Relaxed structures from a DFT study of interstitial O near the interface of amorphous Al2O3 on amorphous InGaZn4O7

They can include metastable forms and reference structures, such as a clean host or a free molecule. Learned potentials proposed many of the starting structures, and made any amorphous part.

A periodic cell (Al52Ga11In11O156Zn44, charge -1, net moment 1 μB), relaxed in HSE06:
274
Lattice="11 0 0 0 11 0 0 0 25.5228" pbc="T T T"
Zn 0.732 1.477 0.078
Zn 3.374 4.345 0.188
Zn 2.322 6.907 0.246
Al 10.53 4.669 0.313
O 8.572 7.697 0.26
Zn 5.071 8.828 0.338
Ga 6.59 0.511 0.409
O 5.407 4.302 0.4
Zn 10.532 7.88 0.49
O 7.062 9.733 0.541
O 3.144 8.83 0.74
In 7.387 5.765 0.826
O 5.896 7.27 1.329
Zn 8.648 2.216 1.389
O 3.943 1.787 1.497
O 2.894 5.648 1.517
O 10.517 1.562 1.779
O 6.832 1.308 2.06
O 7.759 3.857 2.086
O 10.721 4.554 2.13
In 7.7 8.461 2.101
O 0.766 7.634 2.177
In 5.673 3.118 2.254
Zn 4.437 6.53 2.358
Zn 2.344 8.877 2.549
Zn 1.246 5.75 2.57
O 8.257 6.513 2.675
Zn 10.678 10.887 2.689
Ga 3.07 0.98 2.887
O 9.508 9.351 2.956
O 1.671 10.692 2.96
Zn 0.325 2.82 3.107
O 4.884 4.886 3.299
In 8.907 4.785 3.63
O 3.765 7.926 3.616
O 6.934 9.585 3.648
O 2.202 2.474 3.691
Zn 10.52 7.791 3.672
O 4.356 0.032 3.797
Zn 6.289 0.606 3.806
O 5.506 2.519 4.351
O 1.924 5.487 4.445
Zn 5.255 8.945 4.422
In 3.427 3.892 4.584
Ga 8.636 10.029 4.584
O 10.272 0.185 4.733
O 10.222 3.389 4.693
Zn 5.79 5.717 4.806
O 9.935 6.326 4.983
O 0.941 8.451 4.956
Zn 1.078 10.419 4.995
Zn 2.604 7.321 5.082
O 7.662 0.439 5.34
O 7.586 4.985 5.321
O 6.363 7.367 5.566
Zn 4.222 0.502 5.671
In 0.367 4.854 5.73
O 8.949 8.652 5.777
Zn 9.416 1.562 5.906
Ga 8.146 6.866 5.878
O 4.627 4.647 6.06
O 2.369 0.212 6.197
In 6.423 3.22 6.169
O 5.05 9.757 6.176
O 1.772 3.584 6.67
In 10.749 8.01 6.665
O 3.253 7.72 6.856
Zn 6.597 10.825 6.881
O 5.335 1.465 6.997
Zn 1.494 1.663 7.026
O 8.172 2.449 7.143
Zn 5.32 8.135 7.205
O 0.546 6.18 7.41
Zn 2.765 9.594 7.432
O 10.682 1.456 7.603
O 8.741 6.934 7.72
O 0.79 9.366 7.733
Zn 4.672 5.142 7.94
O 6.236 4.053 8.183
Zn 2.305 6.82 8.253
O 6.747 9.681 8.435
Zn 9.688 2.863 8.54
Ga 1.961 3.841 8.518
O 5.606 6.771 8.533
Zn 4.227 1.194 8.568
Zn 0.045 10.848 8.679
Zn 6.989 2.385 8.796
Zn 7.301 5.64 8.813
O 2.545 2.125 8.893
O 3.83 10.313 8.923
Zn 10.245 5.735 8.951
O 3.11 5.125 9.1
In 8.303 8.54 9.113
O 8.781 4.485 9.339
O 0.389 4.021 9.42
O 9.487 10.137 9.71
O 5.68 1.427 9.926
O 2.436 7.693 9.917
O 8.557 2.061 10.087
Zn 5.694 10.266 10.091
O 10.485 7.11 10.287
O 1.171 10.988 10.294
O 7.545 7.12 10.407
Zn 5.526 7.294 10.394
In 2.845 9.621 10.683
Ga 8.558 0.388 10.83
In 2.158 1.708 10.986
Ga 8.424 3.697 11.11
Ga 1.117 7.261 11.083
Zn 3.479 5.126 11.215
O 4.771 8.863 11.244
Ga 5.407 2.487 11.395
O 6.61 3.907 11.37
Zn 0.405 4.417 11.383
Zn 10.775 9.974 11.406
O 7.161 10.419 11.384
O 3.708 3.2 11.485
Zn 8.994 6.973 11.715
O 3.501 0.327 11.812
O 9.598 4.946 11.852
O 4.954 6.158 11.947
O 1.201 8.821 12.041
O 1.718 5.769 12.076
O 9.786 0.438 12.177
O 0.731 2.673 12.152
O 9.409 8.665 12.651
Zn 6.477 5.317 12.791
O 8.471 2.656 12.908
Zn 4.738 7.871 12.98
Zn 7.746 9.598 13.03
O 5.637 1.651 13.138
Ga 10.197 1.987 13.118
Al 4.125 0.552 13.414
O 8.01 6.259 13.624
Zn 0.026 8.589 13.694
Zn 9.682 5.312 13.807
O 3.023 7.561 13.9
Al 2.029 6.092 14.043
Ga 7.125 2.432 14.132
Zn 1.57 2.729 14.147
Zn 4.326 3.26 14.104
O 6.346 8.342 14.11
O 2.757 4.456 14.245
O 3.184 1.685 14.264
O 6.194 4.08 14.348
O 0.246 6.696 14.256
O 4.235 10.015 14.345
O 0.197 1.278 14.426
O 10.579 3.774 14.394
O 7.227 10.645 14.625
O 1.242 9.652 14.817
Al 7.578 7.341 14.983
Al 2.86 8.955 14.959
Al 5.793 9.784 15.267
Al 0.38 0.021 15.547
O 7.789 1.893 15.789
O 9.036 7.872 15.861
Al 8.131 0.19 16.003
O 4.373 5.714 16.018
O 1.855 6.034 16
O 9.731 10.455 15.973
Al 10.788 3.797 16.114
Al 5.909 4.783 16.068
Al 0.228 6.735 16.083
O 4.61 3.249 16.183
Al 2.987 4.456 16.153
O 6.86 6.374 16.245
O 1.522 3.268 16.259
O 5.356 0.184 16.568
O 10.12 5.447 16.581
O 3.177 8.485 16.612
O 6.332 8.896 16.702
O 0.974 0.523 17.037
O 7.398 4.155 16.97
Al 9.752 8.996 16.98
O 0.354 8.226 17.081
Al 4.866 1.792 17.157
O 9.869 2.874 17.218
Al 3.515 6.518 17.411
Al 1.657 1.992 17.521
Al 7.974 2.555 17.548
Al 8.54 5.385 17.511
O 7.748 10.983 17.739
Al 6.442 7.467 17.806
O 3.087 4.756 17.923
Al 1.939 8.73 17.881
O 3.31 1.526 17.97
Al 6.087 10.248 17.991
O 6.185 2.341 18.264
O 5.036 6.581 18.441
O 7.783 6.582 18.581
O 2.417 7.23 18.613
O 9.523 9.444 18.683
O 1.116 2.943 18.896
O 2.221 10.1 18.933
O 9.178 4.556 19.036
O 8.828 1.884 19.068
Al 10.228 3.072 19.074
O 6.056 8.82 19.084
O 5.096 0.112 19.341
Al 8.953 0.132 19.26
Al 3.341 0.399 19.357
Al 2.545 4.193 19.47
Al 5.707 3.059 19.801
O 3.902 3.065 20.076
O 6.471 4.646 20.07
O 1.188 5.29 20.057
Al 8.242 5.591 20.134
Al 5.243 5.912 20.067
Al 10.055 8.504 20.066
O 0.78 8.448 20.212
O 10.69 0.26 20.318
Al 2.089 6.956 20.327
O 9.414 6.964 20.417
Al 1.214 10.19 20.54
O 3.626 5.552 20.606
Al 5.108 8.61 20.555
O 7.759 10.832 20.568
Al 6.103 0.334 20.89
O 10.546 3.05 20.889
O 3.397 8.283 20.927
O 2.515 0.449 20.952
O 5.753 2.01 21.218
O 5.947 7.13 21.172
Al 0.634 4.327 21.393
O 9.476 9.142 21.621
Al 10.691 1.484 21.685
O 5.334 9.948 21.653
Al 4.018 2.642 21.887
O 2.292 3.703 22.023
O 8.523 5.465 21.963
O 1.933 6.631 22.108
Al 9.128 7.241 22.151
Al 8.427 10.477 22.233
O 9.192 1.117 22.516
Al 3.334 5.321 22.509
O 0.93 10.111 22.463
Al 3.061 8.024 22.705
Al 2.258 0.386 22.83
O 4.642 4.05 22.819
O 0.953 1.725 22.942
O 6.837 0.256 23.029
O 0.149 4.754 23
O 3.85 1.256 23.066
O 4.291 6.789 23.135
Al 6.045 7.104 23.055
O 7.756 7.682 23.122
O 10.522 7.47 23.212
O 7.39 3.288 23.419
Al 10.634 9.266 23.425
O 3.349 9.723 23.402
Al 5.133 10.347 23.402
Al 8.192 4.84 23.527
Al 7.882 1.631 23.574
Al 0.88 6.336 23.616
Al 1.427 3.467 23.763
O 8.973 9.865 23.875
O 6.602 5.601 24.027
O 5.868 8.723 24.046
Al 5.817 3.921 24.116
O 2.377 5.176 24.121
O 1.972 7.848 24.157
Al 7.751 8.789 24.583
O 2.687 2.797 24.901
Al 2.131 9.521 24.912
O 2.192 0.328 24.999
O 5.451 2.342 24.959
Al 3.778 1.426 25.136
O 0.2 3.243 25.129
O 0.316 9.459 25.124
O 4.965 10.982 25.134
O 8.909 4.87 25.151
O 8.103 1.366 25.27
O 0.351 6.163 25.416

A periodic cell (Al52Ga11In11O156Zn44, charge -2), relaxed in HSE06:
274
Lattice="11 0 0 0 11 0 0 0 25.5228" pbc="T T T"
Zn 0.72 1.449 0.064
Zn 3.444 4.34 0.201
Zn 2.343 6.88 0.212
Ga 6.531 0.624 0.299
Al 10.522 4.667 0.315
O 8.547 7.714 0.254
Zn 5.051 8.907 0.347
O 5.474 4.459 0.478
Zn 10.508 7.865 0.481
O 7.088 9.82 0.498
O 3.091 8.8 0.735
In 7.305 5.781 0.803
O 5.864 7.383 1.348
Zn 8.643 2.192 1.374
O 3.935 1.801 1.484
O 2.889 5.64 1.521
O 10.53 1.556 1.778
O 6.816 1.315 2.023
O 7.792 3.826 2.101
O 10.713 4.566 2.139
In 7.665 8.509 2.063
In 5.687 3.136 2.181
O 0.728 7.634 2.186
Zn 4.438 6.549 2.329
Zn 2.309 8.868 2.531
Zn 1.241 5.759 2.555
O 8.18 6.523 2.666
Zn 10.66 10.887 2.684
Ga 3.065 0.989 2.861
O 9.485 9.36 2.97
O 1.664 10.696 2.956
Zn 0.318 2.829 3.095
O 4.899 4.919 3.293
In 8.893 4.803 3.601
O 3.74 7.937 3.612
O 2.196 2.474 3.694
Zn 10.498 7.802 3.671
O 6.917 9.596 3.658
O 4.347 0.035 3.785
Zn 6.285 0.62 3.752
O 5.474 2.534 4.331
O 1.921 5.486 4.441
Zn 5.207 8.995 4.389
In 3.459 3.9 4.527
Ga 8.617 10.034 4.59
O 10.265 0.19 4.74
O 10.214 3.396 4.695
Zn 5.798 5.745 4.787
O 9.92 6.346 4.981
O 0.936 8.466 4.954
Zn 1.084 10.436 4.967
Zn 2.594 7.316 5.07
O 7.646 0.457 5.33
O 7.585 4.992 5.321
Zn 4.219 0.541 5.646
O 6.367 7.38 5.579
In 0.361 4.859 5.716
O 8.938 8.674 5.811
Zn 9.405 1.585 5.883
Ga 8.146 6.87 5.875
O 4.62 4.659 6.046
In 6.411 3.237 6.144
O 2.366 0.226 6.191
O 5.008 9.767 6.175
O 1.738 3.589 6.69
In 10.755 8.03 6.656
O 3.245 7.71 6.85
Zn 6.574 10.826 6.856
O 5.327 1.477 6.995
Zn 1.471 1.672 7.002
O 8.162 2.463 7.132
Zn 5.307 8.123 7.175
O 0.532 6.19 7.405
Zn 2.788 9.602 7.401
O 10.669 1.451 7.608
O 8.723 6.92 7.727
O 0.812 9.352 7.755
Zn 4.657 5.149 7.921
O 6.222 4.057 8.176
Zn 2.289 6.826 8.251
O 6.737 9.701 8.425
Zn 9.671 2.862 8.528
Ga 1.947 3.84 8.524
O 5.595 6.776 8.53
Zn 4.212 1.198 8.558
Zn 0.048 10.843 8.672
Zn 6.97 2.382 8.773
Zn 7.292 5.638 8.794
O 2.535 2.125 8.903
Zn 10.236 5.737 8.941
O 3.825 10.316 8.924
O 3.103 5.123 9.1
In 8.279 8.54 9.088
O 8.77 4.484 9.34
O 0.378 4.025 9.43
O 9.481 10.123 9.7
O 5.669 1.428 9.921
O 2.444 7.676 9.928
O 8.54 2.055 10.078
Zn 5.681 10.267 10.081
O 10.49 7.091 10.299
O 1.162 10.981 10.3
O 7.539 7.127 10.403
Zn 5.519 7.293 10.39
In 2.836 9.615 10.674
Ga 8.55 0.379 10.812
In 2.153 1.701 10.987
Ga 8.416 3.692 11.101
Ga 1.121 7.247 11.091
Zn 3.478 5.121 11.204
O 4.764 8.861 11.244
Ga 5.402 2.48 11.394
O 6.604 3.899 11.377
Zn 0.395 4.414 11.386
Zn 10.762 9.954 11.396
O 7.152 10.415 11.378
O 3.704 3.195 11.493
Zn 8.989 6.968 11.707
O 3.495 0.317 11.812
O 9.585 4.936 11.857
O 4.952 6.154 11.946
O 1.195 8.812 12.041
O 1.719 5.755 12.085
O 9.777 0.426 12.162
O 0.723 2.666 12.151
O 9.403 8.659 12.651
Zn 6.472 5.311 12.795
O 8.469 2.647 12.91
Zn 4.733 7.868 12.978
Zn 7.737 9.594 13.024
O 5.632 1.641 13.139
Ga 10.19 1.969 13.106
Al 4.118 0.541 13.414
O 8.005 6.253 13.627
Zn 0.022 8.579 13.693
Zn 9.675 5.303 13.811
O 3.022 7.549 13.907
Al 2.029 6.077 14.05
Ga 7.124 2.421 14.134
Zn 1.56 2.722 14.148
Zn 4.323 3.245 14.107
O 6.342 8.339 14.108
O 2.758 4.441 14.249
O 3.174 1.673 14.26
O 6.193 4.07 14.35
O 0.247 6.689 14.26
O 0.187 1.266 14.419
O 10.586 3.775 14.401
O 4.232 10.007 14.351
O 7.223 10.64 14.625
O 1.241 9.643 14.813
Al 7.57 7.336 14.986
Al 2.857 8.943 14.967
Al 5.792 9.779 15.275
Al 0.377 0.01 15.543
O 7.792 1.884 15.79
O 9.033 7.861 15.858
Al 8.129 0.18 16.006
O 4.366 5.692 16.024
O 1.852 6.009 16.003
O 9.729 10.442 15.966
Al 10.795 3.79 16.122
Al 5.911 4.773 16.071
Al 0.232 6.724 16.087
O 4.612 3.229 16.183
Al 2.987 4.433 16.16
O 6.838 6.371 16.238
O 1.525 3.25 16.262
O 5.358 0.172 16.575
O 10.126 5.439 16.591
O 3.173 8.471 16.618
O 6.341 8.889 16.704
O 0.973 0.513 17.03
O 7.408 4.15 16.965
Al 9.752 8.984 16.978
O 0.356 8.215 17.079
Al 4.869 1.78 17.169
O 9.872 2.867 17.221
Al 3.521 6.488 17.427
Al 1.661 1.975 17.528
Al 8.555 5.365 17.529
Al 7.98 2.547 17.551
O 7.752 10.975 17.74
Al 6.442 7.454 17.808
O 3.093 4.726 17.933
Al 1.94 8.711 17.896
O 3.313 1.512 17.976
Al 6.091 10.242 18.007
O 6.193 2.337 18.262
O 5.042 6.557 18.445
O 7.787 6.568 18.578
O 2.413 7.201 18.613
O 9.523 9.43 18.676
O 1.121 2.92 18.901
O 2.228 10.091 18.93
O 9.182 4.539 19.045
O 8.831 1.875 19.067
Al 10.238 3.056 19.087
O 6.045 8.803 19.081
Al 8.96 0.121 19.27
O 5.106 0.115 19.353
Al 3.346 0.389 19.375
Al 2.57 4.167 19.495
Al 5.725 3.036 19.813
O 3.922 3.029 20.098
O 6.485 4.627 20.068
O 1.201 5.259 20.062
Al 8.246 5.572 20.148
Al 5.255 5.891 20.076
Al 10.055 8.483 20.058
O 0.783 8.439 20.195
O 10.68 0.257 20.308
Al 2.094 6.927 20.331
O 9.423 6.94 20.412
Al 1.202 10.186 20.539
O 3.645 5.512 20.613
Al 5.109 8.582 20.56
O 7.754 10.809 20.557
Al 6.111 0.316 20.93
O 10.557 3.041 20.894
O 3.398 8.244 20.913
O 2.493 0.434 20.95
O 5.79 2.002 21.234
O 5.957 7.109 21.172
Al 0.656 4.306 21.413
O 9.466 9.123 21.598
O 5.313 9.925 21.647
Al 10.684 1.475 21.697
Al 4.067 2.625 21.927
O 2.32 3.696 22.038
O 8.524 5.46 21.971
O 1.936 6.601 22.103
Al 9.12 7.236 22.149
Al 8.431 10.464 22.226
O 9.17 1.113 22.492
Al 3.362 5.289 22.541
O 0.899 10.118 22.453
Al 3.055 7.996 22.697
Al 2.242 0.378 22.846
O 0.948 1.732 22.946
O 4.666 4.013 22.897
O 6.834 0.218 23.009
O 3.863 1.198 23.037
O 0.167 4.733 23.016
O 4.292 6.774 23.127
Al 6.05 7.083 23.077
O 7.755 7.686 23.119
O 10.522 7.458 23.198
O 7.409 3.286 23.429
Al 10.633 9.252 23.429
O 3.32 9.692 23.374
Al 5.098 10.312 23.402
Al 8.173 4.842 23.541
Al 7.859 1.623 23.573
Al 0.877 6.325 23.616
Al 1.466 3.468 23.788
O 8.984 9.855 23.854
O 6.599 5.589 24.037
O 5.858 8.7 24.04
O 2.388 5.183 24.142
O 1.953 7.837 24.136
Al 5.833 3.81 24.247
Al 7.731 8.821 24.578
O 2.174 0.327 24.946
O 5.569 2.166 24.929
O 2.783 2.805 24.855
Al 2.119 9.511 24.901
Al 3.87 1.424 25.086
O 0.307 9.446 25.124
O 8.19 1.341 25.247
O 0.273 3.255 25.175
O 8.905 4.878 25.161
O 4.881 10.856 25.156
O 0.347 6.162 25.417

A periodic cell (Al52Ga11In11O156Zn44, charge +1, net moment 1 μB), relaxed in HSE06:
274
Lattice="11 0 0 0 11 0 0 0 25.5228" pbc="T T T"
Al 3.647 1.381 0.003
Zn 3.393 4.473 0.073
Zn 0.558 1.369 0.182
O 8.493 7.695 0.204
Al 10.653 4.606 0.336
Zn 2.173 7.071 0.433
Zn 10.467 7.908 0.372
Zn 5.085 8.694 0.392
Ga 6.66 0.543 0.474
In 7.426 5.772 0.549
O 5.347 4.31 0.586
O 6.999 9.751 0.594
O 3.195 8.893 0.78
Zn 8.59 2.379 1.375
O 2.916 5.683 1.485
O 6.005 7.212 1.453
O 3.965 1.875 1.68
O 10.421 1.621 1.816
O 6.871 1.417 2.093
O 7.743 4.078 2.058
O 10.8 4.524 2.138
O 0.845 7.666 2.076
In 7.728 8.471 2.139
In 5.686 3.205 2.408
Zn 4.441 6.523 2.401
Zn 1.281 5.769 2.606
Zn 2.36 8.947 2.614
O 8.768 6.761 2.791
Zn 10.701 10.956 2.764
O 9.491 9.471 2.939
Ga 3.045 0.992 3.026
O 1.657 10.723 3.042
Zn 0.321 2.836 3.14
O 4.792 4.902 3.416
Zn 10.421 7.76 3.506
O 3.773 7.935 3.634
In 8.915 4.876 3.656
O 6.951 9.646 3.696
O 4.371 0.005 3.818
Zn 6.291 0.607 3.805
O 2.158 2.48 3.781
O 5.49 2.47 4.378
O 1.866 5.499 4.484
Zn 5.26 8.953 4.456
Ga 8.666 10.056 4.626
O 10.191 3.382 4.724
In 3.319 3.921 4.695
O 10.283 0.194 4.787
O 0.864 8.375 4.842
Zn 5.709 5.748 4.9
Zn 2.568 7.344 5.079
O 9.908 6.262 5.188
Zn 1.018 10.323 5.166
O 7.519 4.967 5.279
O 7.668 0.489 5.428
O 6.354 7.381 5.589
Zn 4.243 0.493 5.698
In 0.341 4.836 5.813
O 8.923 8.656 5.789
Zn 9.591 1.672 5.855
Ga 8.128 6.872 5.917
In 6.33 3.217 6.139
O 4.591 4.618 6.138
O 2.396 0.231 6.195
O 5.054 9.754 6.209
In 10.732 7.931 6.607
O 1.798 3.59 6.689
O 3.247 7.729 6.843
Zn 6.587 10.805 6.935
O 5.33 1.464 7.028
O 8.064 2.256 6.995
Zn 1.548 1.652 7.079
Zn 5.337 8.147 7.26
Zn 2.78 9.593 7.434
O 0.577 6.171 7.483
O 0.743 9.476 7.466
O 10.694 1.52 7.61
O 8.724 6.928 7.753
Zn 4.745 5.107 8.016
O 6.362 4.035 8.134
Zn 2.356 6.796 8.252
Ga 2.031 3.847 8.544
O 5.633 6.747 8.548
O 6.735 9.626 8.453
Zn 4.236 1.162 8.599
Zn 0.04 10.808 8.64
Zn 7.006 2.385 8.845
Zn 9.957 2.83 8.797
Zn 7.379 5.644 8.827
O 2.564 2.115 8.893
O 3.834 10.289 8.928
Zn 10.273 5.738 8.993
O 3.166 5.128 9.132
In 8.316 8.526 9.156
O 8.852 4.41 9.295
O 0.477 4.004 9.488
O 9.505 10.132 9.688
O 5.699 1.406 9.936
O 2.368 7.736 9.873
O 8.574 2.029 10.057
Zn 5.696 10.229 10.109
O 1.172 10.977 10.245
O 10.464 7.122 10.311
O 7.56 7.068 10.416
Zn 5.548 7.263 10.415
In 2.853 9.609 10.698
Ga 8.572 0.361 10.834
In 2.147 1.689 10.995
Ga 8.424 3.666 11.128
Ga 1.107 7.271 11.089
O 4.77 8.832 11.245
O 6.606 3.892 11.32
Zn 3.484 5.104 11.264
Ga 5.402 2.465 11.405
Zn 10.796 9.984 11.416
O 7.188 10.367 11.363
O 3.703 3.176 11.476
Zn 0.433 4.412 11.462
O 3.494 0.313 11.813
O 9.599 4.917 11.836
Zn 8.989 6.971 11.756
O 4.962 6.139 11.958
O 1.728 5.778 12.067
O 1.212 8.829 12.051
O 9.81 0.453 12.158
O 0.737 2.651 12.174
O 9.418 8.678 12.65
Zn 6.478 5.287 12.785
O 8.445 2.619 12.873
Zn 4.74 7.849 12.993
Zn 7.746 9.582 13.04
O 5.635 1.624 13.127
Ga 10.187 1.989 13.148
Al 4.127 0.524 13.418
O 8.007 6.244 13.601
Zn 0.027 8.585 13.704
Zn 9.665 5.284 13.804
O 3.011 7.538 13.88
Al 2.013 6.075 14.042
Ga 7.114 2.407 14.122
Zn 4.314 3.249 14.105
O 6.356 8.331 14.105
Zn 1.577 2.667 14.167
O 2.726 4.424 14.223
O 0.216 6.665 14.215
O 3.2 1.653 14.285
O 6.191 4.058 14.335
O 4.236 9.98 14.338
O 0.196 1.234 14.428
O 10.505 3.712 14.389
O 7.212 10.65 14.609
Al 2.862 8.919 14.95
O 1.245 9.626 14.852
Al 7.576 7.312 14.976
Al 5.798 9.763 15.26
Al 0.363 10.992 15.571
O 7.801 1.885 15.768
O 9.062 7.807 15.836
Al 8.126 0.177 15.989
O 4.341 5.69 15.99
O 1.809 6.011 15.966
Al 0.169 6.712 16.045
O 9.709 10.408 15.96
Al 10.75 3.763 16.108
Al 2.951 4.448 16.132
Al 5.892 4.773 16.06
O 4.595 3.243 16.164
O 1.487 3.253 16.248
O 6.813 6.369 16.221
O 5.334 0.154 16.557
O 10.099 5.407 16.575
O 3.188 8.405 16.591
O 6.391 8.898 16.696
O 7.39 4.149 16.981
Al 9.728 8.953 16.972
O 0.895 0.539 17.071
Al 4.841 1.776 17.112
O 0.33 8.184 17.067
O 9.84 2.868 17.247
Al 3.516 6.501 17.391
Al 1.615 1.997 17.524
Al 7.955 2.527 17.532
Al 8.552 5.349 17.542
O 7.736 0.015 17.731
Al 6.428 7.45 17.788
Al 1.92 8.645 17.828
O 3.281 1.519 17.925
O 3.054 4.744 17.901
Al 6.086 10.238 17.977
O 6.163 2.33 18.21
O 5.03 6.546 18.415
O 7.786 6.587 18.558
O 2.423 7.193 18.618
O 9.471 9.419 18.667
O 2.216 10.029 18.834
O 1.089 2.949 18.91
O 8.785 1.892 19.095
Al 10.193 3.061 19.099
O 9.174 4.568 19.098
O 5.981 8.81 19.069
Al 8.939 0.131 19.239
Al 3.325 0.333 19.238
O 5.081 0.113 19.318
Al 2.5 4.195 19.442
Al 5.722 3.101 19.716
O 3.917 3.118 20.042
O 6.45 4.69 20.061
O 1.144 5.283 20.071
Al 8.189 5.623 20.145
Al 5.193 5.937 20.063
O 0.732 8.405 20.144
Al 10.006 8.501 20.061
O 10.681 0.23 20.239
Al 2.038 6.958 20.326
Al 1.189 10.135 20.411
O 9.325 7 20.463
O 3.564 5.602 20.608
Al 5.043 8.652 20.563
O 7.75 10.799 20.557
Al 6.098 0.349 20.849
O 2.447 0.428 20.784
O 10.545 2.996 20.94
O 3.314 8.352 20.97
O 5.84 2.059 21.134
O 5.855 7.161 21.178
Al 0.604 4.316 21.4
Al 10.768 1.387 21.654
O 9.519 9.168 21.651
O 5.308 9.989 21.665
Al 4.147 2.635 21.791
O 2.234 3.722 22.023
O 8.399 5.543 22.022
O 1.842 6.653 22.127
Al 9.029 7.29 22.191
Al 8.393 10.449 22.224
O 0.941 10.088 22.353
O 9.288 1.038 22.522
Al 3.297 5.352 22.471
Al 2.346 0.322 22.582
O 4.721 4.101 22.669
Al 2.978 8.076 22.74
O 3.935 1.169 22.787
O 1.07 1.628 22.938
O 10.845 4.784 22.944
O 6.854 0.322 23
O 7.628 7.894 23.028
O 4.208 6.834 23.142
Al 5.962 7.21 23.063
O 7.713 3.315 23.198
Al 9.049 4.55 23.287
O 10.442 7.483 23.277
Al 10.609 9.308 23.358
Al 5.072 10.573 23.382
Al 7.978 1.613 23.537
O 3.259 9.85 23.473
Al 6.173 4.145 23.643
Al 0.847 6.364 23.649
Al 1.648 3.276 23.761
O 8.944 9.9 23.903
O 2.271 5.101 24.045
O 6.488 5.789 24.125
O 5.76 8.85 24.101
O 1.948 7.874 24.223
Al 7.672 8.866 24.567
O 3.039 2.796 24.767
Al 2.118 9.599 24.986
O 5.048 0.379 25.084
O 0.411 3.202 25.112
O 9.051 4.729 25.085
O 0.294 9.542 25.068
O 5.921 3.303 25.22
O 8.092 1.448 25.259
O 0.332 6.158 25.415
O 2.18 0.36 25.46
